Relaxed crystal structures

Fe5Ir3 (P4/mmm), relaxed in r2SCAN:
{"group": "P4/mmm", "cell": {"a": 2.975, "c": 11.786}, "sites": [["Fe", "1a", 0, 0, 0], ["Fe", "2h", 0.5, 0.5, 0.1181], ["Ir", "2g", 0, 0, 0.2445], ["Fe", "2h", 0.5, 0.5, 0.3721], ["Ir", "1b", 0, 0, 0.5]]}

Fe3Ir (P4/mmm), relaxed in r2SCAN:
{"group": "P4/mmm", "cell": {"a": 2.931, "c": 5.899}, "sites": [["Fe", "1a", 0, 0, 0], ["Fe", "2h", 0.5, 0.5, 0.239], ["Ir", "1b", 0, 0, 0.5]]}
